Relaxed structures: AuSn4 with Pb on 6 of 16 Sn sites

The cell and atoms relaxed within their starting symmetry. The learned potential PET-MAD chose the sites of any additives.

The crystal (Au4Pb6Sn10), relaxed in r2SCAN:
20
Lattice="6.9391 0.0421 0.0586 3.3355 8.891 0.0402 3.3486 -1.1521 8.8057" pbc="T T T"
Au 8.496 4.517 0.113
Pb 2.56 1.597 0.241
Pb 4.186 4.468 1.605
Pb 8.206 7.202 1.551
Sn 5.022 7.488 1.711
Pb 6.575 1.124 2.869
Sn 7.885 4.043 2.859
Sn 3.391 1.298 3.266
Sn 9.533 6.719 4.413
Au 10.23 3.953 4.519
Au 5.036 8.225 4.465
Sn 5.752 5.423 4.616
Pb 8.133 2.11 5.886
Sn 4.129 -0.556 5.985
Sn 4.941 2.381 6.154
Sn 11.236 7.793 7.2
Pb 9.744 4.979 7.363
Sn 6.557 5.168 7.532
Sn 9.588 1.635 8.685
Au 6.674 7.741 8.744
